Relaxed surfaces of Th3Ba2O8 (P-1)

Miller indices refer to the conventional cell with roughly a = 7.1 Å, b = 8.4 Å, c = 9.0 Å, alpha = 76.1°, beta = 73.7°, gamma = 72.2°. A slab's termination, or an adsorbate's site, needn't be the most stable one. Unless it was free, the lattice is the bulk crystal's, which may come from another functional.

A (201) slab (16 Ba, 64 O and 24 Th atoms), relaxed in r2SCAN:
104
Lattice="8.3853 0 0 2.1726 17.3769 0 0 0 28.0421" pbc="T T F"
O 6.615 3.586 7.958
O 4.021 14.028 7.972
O 0.32 0.05 8.207
O 1.965 3.341 8.176
O 4.195 7.363 8.47
O 5.845 10.289 8.481
Ba 4.327 4.72 8.579
O 3.874 0.664 8.675
Th 8.408 4.478 8.714
O 2.605 10.349 8.663
Ba 8.363 11.466 8.941
Th 2.397 15.258 8.86
Ba 6.396 1.202 8.982
Th 2.191 8.223 9.049
Th 4.323 11.939 9.032
O 8.412 8.831 9.1
Ba 6.239 15.415 9.102
Th 1.922 1.319 9.23
Th 6.217 8.222 9.16
O 6.839 6.063 9.555
O 6.25 12.921 9.574
O 1.613 6.014 9.792
O 8.479 2.747 10.04
O 2.346 13.205 9.967
O 8.893 15.85 10.031
O 3.915 16.113 10.205
O 4.023 4.505 11.151
O 2.523 8.276 11.276
O 4.202 11.365 11.342
O 5.969 8.605 11.398
O 8.671 11.524 11.423
O 2.472 1.168 11.639
O 5.837 1.025 11.691
O 6.347 15.522 11.884
Th 2.354 5.851 12.043
Th 2.137 12.578 12.123
Ba 6.513 12.889 12.129
Ba 6.347 5.952 12.276
Th 4.267 2.566 12.448
Ba 8.55 9.184 12.413
Th 8.48 16.263 12.353
Ba 8.294 2.212 12.506
Th 4.296 16.307 12.452
Th 4.119 9.352 12.568
O 2.205 16.977 12.939
O 6.12 3.598 13.033
O 8.975 14.072 13.01
O 3.812 14.009 13.245
O 8.979 6.596 13.278
O 3.963 6.958 13.256
O 2.361 10.603 13.31
O 2.393 3.94 13.361
O 4.06 1.948 14.681
O 6.265 12.662 14.732
O 4.814 9.256 14.797
O 4.663 16.307 14.786
O 8.032 16.669 14.764
O 0.334 2.29 15.009
O 8.036 9.193 15.032
O 6.421 6.288 15.103
Ba 6.545 3.677 15.536
Th 4.507 13.913 15.474
Th 2.187 3.322 15.594
Th 4.33 6.958 15.59
Ba 8.461 14.081 15.629
Th 8.531 7.002 15.689
Ba 2.279 17.313 15.766
Ba 2.113 10.376 15.913
Th 6.489 10.687 15.919
Th 4.099 0.037 15.999
O 2.279 7.742 16.158
O 3.982 4.72 16.404
O 0.616 4.863 16.351
O 8.341 11.741 16.619
O 2.658 14.66 16.644
O 4.424 11.9 16.7
O 6.103 14.989 16.766
O 2.43 1.383 16.891
O 4.712 7.152 17.837
O 6.36 3.141 18.002
O 8.118 7.415 18.011
O 6.28 10.06 18.075
O 7.013 17.251 18.25
O 2.376 10.344 18.468
O 10.173 17.202 18.487
Th 4.532 4.569 18.812
Ba 2.387 7.85 18.94
O 8.599 14.434 18.942
Th 2.409 15.043 18.882
Th 4.303 11.326 19.01
Th 6.435 15.042 18.993
Ba 8.442 4.686 19.06
Ba 8.649 11.799 19.101
Th 6.229 8.007 19.182
Th 6.43 1.41 19.328
O 2.58 5.224 19.367
O 6.021 12.916 19.379
Ba 2.126 1.168 19.463
O 2.781 12.975 19.561
O 4.431 15.902 19.572
O 6.134 5.838 19.835
O 4.489 2.547 19.866
O 8.224 2.302 20.085
O 4.605 9.237 20.07

A (10-2) slab (16 Ba, 64 O and 24 Th atoms), relaxed in r2SCAN:
104
Lattice="8.3853 0 0 -1.9318 17.8851 0 0 0 30.1374" pbc="T T F"
O -0.179 14.104 9.108
O 4.048 7.443 9.331
O 4.716 14.535 9.399
O 2.467 10.66 9.523
O 1.773 3.962 9.636
Ba 0.177 16.514 9.685
O 6.79 4.025 9.82
O 0.081 6.876 9.763
O 6.843 0.784 9.863
Ba 4.27 2.824 9.912
Th 0.051 2.523 10.021
Ba 2.228 13.104 10.116
Th 2.229 6.185 10.236
Th 6.265 6.31 10.225
Th 6.521 13.367 10.208
Th 4.072 9.513 10.376
Ba 0.236 9.555 10.393
Th 4.489 16.496 10.413
O 1.698 0.994 10.714
O 2.355 16.008 10.709
O 4.253 5.198 10.835
O 6.147 8.601 10.779
O 2.336 8.311 11.235
O 4.855 11.96 11.18
O -0.319 12.138 11.33
O 6.586 15.459 11.266
O 0.101 2.697 12.228
O 3.993 2.306 12.276
O 6.776 6.083 12.39
O 1.714 6.054 12.607
O 4.503 16.69 12.628
O 3.955 9.712 12.885
O 2.278 12.766 12.881
Th 2.114 1.431 13.029
O 0.535 9.675 13.225
Ba 4.279 4.744 13.301
Ba 6.169 1.31 13.383
Th -0.055 4.668 13.449
Ba 6.354 8.559 13.444
Ba 2.262 15.493 13.442
Th 2.302 8.24 13.533
Th 4.32 11.948 13.465
Th 0.18 12.016 13.578
Th 6.348 15.769 13.638
O -0.267 14.386 13.957
O 6.409 11.353 14.103
O 4.732 14.186 14.122
O 0.462 0.068 14.224
O 6.493 3.715 14.179
O 3.594 0.156 14.285
O 1.933 3.311 14.33
O 4.031 7.041 14.489
O 0.249 5.123 15.648
O 2.348 8.853 15.808
O 0.687 12.008 15.853
O 3.819 12.097 15.913
O 6.257 0.811 16.034
O 6.173 8.45 15.958
O 6.003 15.863 16.016
O 2.616 15.664 16.18
Th 4.386 14.281 16.499
Th 4.101 0.149 16.559
Th 1.979 3.924 16.605
Th 8.346 0.216 16.672
Ba 6.312 3.606 16.694
Th 4.336 7.496 16.688
Ba 0.087 14.557 16.696
Ba 0.002 7.42 16.836
Ba 6.498 10.855 16.754
O 3.746 2.489 16.913
Th 2.167 10.734 17.109
O 0.326 2.452 17.252
O 0.071 17.284 17.257
O 2.567 6.111 17.53
O 6.232 13.359 17.509
O 5.89 6.081 17.747
O 4.18 9.467 17.91
O 0.288 9.859 17.862
O 4.6 0.026 18.808
O 1.945 3.854 18.903
O 4.149 14.59 18.871
O 7.811 0.204 18.958
O 0.028 6.967 19.303
O 6.519 3.564 19.359
O 2.583 11.17 19.423
O -0.006 14.041 19.429
Ba 4.045 2.609 19.744
Th 6.246 13.553 19.724
Th 0.209 2.651 19.761
Th 6.402 5.855 19.912
Th 2.052 5.979 19.901
Th 4.214 16.683 19.929
Ba 0.121 16.946 20.021
Th 4.23 9.642 20.117
Ba 0.011 9.34 20.225
O 5.876 8.139 20.317
O 5.823 11.381 20.274
O 4.2 5.288 20.375
O 2.508 8.203 20.501
Ba 2.172 13.536 20.452
O 1.814 1.504 20.614
O 6.018 15.514 20.738
O 0.233 4.721 20.806
O 2.528 15.945 21.029

A (100) slab (8 Ba, 32 O and 12 Th atoms), relaxed in r2SCAN:
52
Lattice="8.3853 0 0 2.1597 8.8022 0 0 0 28.615" pbc="T T F"
O 3.927 6.528 7.782
Th 2.34 7.911 8.297
Ba 6.221 8.305 8.423
O 6.733 0.08 9.013
O 1.664 0.45 9.054
O 5.888 3.359 9.669
Th 4.343 5.001 9.653
O 6.238 6.257 9.674
Ba 8.374 4.629 9.762
O 2.623 3.504 9.912
O 2.305 6.548 9.983
O 4.183 0.646 10.75
Th 2.115 1.624 11.037
Th 6.313 1.563 10.975
O 8.405 2.457 11.177
O 4.217 5.472 11.937
O 8.636 5.698 11.993
Ba 6.49 7.191 12.123
Th 2.126 6.89 12.266
O 8.99 8.624 12.442
O 3.775 8.613 12.727
O 5.87 2.824 12.983
O 2.488 2.52 13.16
Ba 8.508 3.795 13.694
Th 4.115 4.002 13.811
O 2.341 5.477 14.035
O 6.259 7.999 14.58
Th 2.326 0.672 14.804
Ba 6.318 0.878 14.921
O 3.952 2.153 15.455
O 0.571 1.849 15.632
O 4.825 4.862 15.888
O 7.995 4.852 16.173
Th 6.475 6.586 16.349
Ba 2.11 6.284 16.492
O 8.349 7.777 16.622
O 4.384 8.003 16.678
O 6.421 2.216 17.438
Th 4.325 3.049 17.578
Th 8.513 3.111 17.64
O 2.258 4.027 17.865
O 6.295 6.927 18.632
O 3.818 1.169 18.703
Ba 6.452 0.045 18.853
O 0.553 1.314 18.946
O 2.362 7.219 18.941
Th 4.258 8.474 18.962
O 4.777 4.223 19.561
O 8.093 4.593 19.602
Ba 2.38 5.171 20.192
Th 6.261 5.565 20.318
O 4.673 6.948 20.833

A (02-1) slab (16 Ba, 64 O and 24 Th atoms), relaxed in r2SCAN:
104
Lattice="7.1761 0 0 -0.4462 20.3279 0 0 0 29.9287" pbc="T T F"
O -0.296 16.458 9.005
O -0.343 19.87 8.953
O 3.624 2.346 9.099
O 3.573 13.819 9.158
O -0.097 4.454 9.269
O 6.83 11.843 9.251
O 6.763 7.766 9.42
O 3.517 5.842 9.609
Ba 0.988 14.192 9.619
Ba 4.383 20.325 9.625
Ba 1.201 1.689 9.819
Th 1.151 6.16 9.822
Th 4.95 3.772 9.926
Ba 4.516 16.052 9.932
Th 4.537 7.908 10.033
Th 0.478 18.175 10.026
Th 0.609 10.097 10.146
Th 4.655 12.264 10.13
O 2.252 8.266 10.3
O 5.378 9.928 10.571
O 2.431 11.465 10.639
O 5.907 1.93 10.66
O 5.849 14.085 10.909
O 1.906 16.474 11.009
O 2.003 19.735 11.067
O 5.731 18.287 11.294
O 0.686 5.872 11.949
O 4.759 7.465 12.125
O 4.768 4.221 12.161
O 0.684 10.278 12.353
O 1.404 1.782 12.457
O 4.515 12.329 12.533
O 1.132 13.849 12.802
O 4.366 15.795 12.857
Th 2.321 11.767 13.069
Th 5.939 14.157 13.12
Ba 6.131 1.911 13.226
Ba 2.139 7.781 13.211
Th 2.084 16.055 13.185
Th 1.851 20.295 13.31
Ba 2.351 3.883 13.396
Th 5.843 5.812 13.398
Ba 5.632 9.67 13.399
Th 5.396 17.959 13.498
O -0.206 16.281 13.747
O 3.044 18.217 13.718
O 3.154 9.928 13.947
O -0.272 19.7 13.964
O 3.737 1.572 14.154
O 6.904 4.128 14.493
O 3.791 5.972 14.618
O 6.962 7.438 14.56
O 5.399 13.77 15.31
O 2.228 12.304 15.369
O 2.286 15.614 15.436
O 5.454 18.17 15.775
O 2.286 0.042 15.965
O 6.036 9.814 15.982
O 6.147 1.524 16.211
O 2.22 3.461 16.181
Th 3.794 1.783 16.431
Ba 3.558 10.072 16.529
Th 3.348 13.93 16.53
Ba -0.337 15.858 16.533
Th -0.283 19.775 16.619
Th -0.07 3.687 16.744
Ba -0.125 11.961 16.718
Ba 3.059 17.831 16.703
Th 3.251 5.585 16.808
Th 6.869 7.975 16.86
O 4.824 3.947 17.071
O 0.882 5.893 17.126
O 4.675 7.413 17.395
O 0.61 17.96 17.472
O 1.33 9.464 17.576
O 4.431 12.277 17.803
O 4.422 15.521 17.768
O 1.328 13.869 17.979
O 3.46 1.455 18.634
O 0.012 0.007 18.862
O 0.108 3.268 18.92
O 3.341 5.657 19.02
O 6.76 8.277 19.289
O 3.284 17.812 19.269
O 3.813 9.814 19.358
O -0.238 11.476 19.628
Th 4.536 7.478 19.799
Th 1.405 9.645 19.782
Th 1.536 1.567 19.902
Th 4.654 11.834 19.896
Ba 4.675 3.689 19.996
Th 4.241 15.97 20.003
Th 0.863 13.582 20.107
Ba 0.813 18.053 20.11
Ba 1.026 5.549 20.31
O 5.673 13.9 20.32
Ba 4.361 19.744 20.304
O 2.428 11.976 20.509
O 2.36 7.899 20.678
O 2.111 15.288 20.66
O 5.617 5.923 20.771
O 5.566 17.395 20.829
O 2.311 3.284 20.924
O 1.911 20.2 20.976
